Relaxed structures: Al0.25Ga0.75As0.25Sb0.75/In0.8125Al0.0625Ga0.125As on InP(001)

Each layer is strained to the substrate's lattice, and an alloy is one quasirandom cell.

A superlattice of the two layers (Al9As32Ga20In19Sb16), relaxed in r2SCAN:
96
Lattice="8.3226 0 0 0 8.3226 0 0 0 36.7356" pbc="T T T"
Al 4.266 0.016 0.779
Al 8.206 0.017 0.813
Ga 4.102 4.153 0.801
Ga 0.07 4.153 0.863
Sb 2.1 0.024 2.268
As 6.207 0.005 2.3
As 2.123 4.147 2.286
Sb 6.212 4.166 2.333
Ga 2.171 6.168 3.746
Ga 6.152 1.991 3.797
Al 2.19 2.177 3.784
Ga 6.149 6.342 3.789
As 4.153 6.248 5.245
Sb 0.003 2.08 5.275
As 4.164 2.08 5.267
Sb 0.005 6.245 5.26
Ga 4.176 4.17 6.663
Ga 4.152 8.317 6.668
Ga 8.302 4.167 6.828
Ga 0.012 8.319 6.833
Sb 2.111 4.167 8.33
Sb 6.204 4.163 8.34
Sb 2.12 8.32 8.331
Sb 6.211 8.319 8.346
Al 2.087 2.067 9.933
Ga 6.229 2.098 9.937
Ga 6.233 6.221 9.931
Ga 2.089 6.257 9.922
Sb 4.161 2.072 11.528
Sb 8.318 2.064 11.547
Sb 4.16 6.245 11.504
Sb 0.002 6.251 11.527
Ga 0.104 4.166 13.131
Ga 4.074 4.17 13.075
Al 4.265 8.31 13.118
Al 8.208 8.311 13.2
As 2.128 4.169 14.592
Sb 6.215 4.168 14.572
Sb 2.126 8.308 14.642
As 6.183 8.314 14.653
Ga 6.131 2.027 16.092
Al 2.214 2.202 16.09
Ga 2.193 6.128 16.129
Ga 6.127 6.293 16.108
Sb 0.005 2.084 17.508
As 4.168 2.177 17.595
As 4.178 6.143 17.625
Sb 8.304 6.234 17.555
In 4.154 0.011 19.124
Ga 4.204 4.143 19.136
In 8.321 0.019 19.316
In 8.267 4.139 19.323
As 2.215 4.169 20.639
As 6.183 0.102 20.814
As 6.089 4.066 20.77
As 2.13 8.308 20.778
In 2.119 2.112 22.273
Al 6.191 2.089 22.267
In 2.127 6.203 22.315
In 6.197 6.237 22.274
As 8.215 2.096 23.699
As 4.262 2.082 23.781
As 8.302 6.234 23.835
As 4.184 6.241 23.92
In 4.194 0.046 25.424
In 8.279 0.046 25.383
In 4.202 4.116 25.422
In 8.277 4.12 25.379
As 2.076 0.007 26.944
As 2.069 4.15 26.92
As 6.25 4.06 27.041
As 6.236 0.101 27.065
In 2.098 2.092 28.517
Ga 6.229 2.099 28.524
In 2.105 6.225 28.524
In 6.228 6.225 28.522
As 8.225 2.081 29.948
As 4.261 2.165 30.036
As 8.317 6.247 30.069
As 4.181 6.143 30.157
In 4.218 0.032 31.593
In 8.264 0.044 31.585
Ga 4.199 4.115 31.578
In 8.303 4.123 31.578
As 2.182 4.13 33.017
As 2.074 0.019 33.074
As 6.157 4.051 33.105
As 6.248 0.101 33.259
In 2.091 6.235 34.604
In 6.238 6.183 34.643
In 2.089 2.078 34.657
Al 6.231 2.13 34.661
As 4.259 2.091 36.147
As 8.225 2.11 36.157
As 0.01 6.223 36.228
As 4.156 6.239 36.214
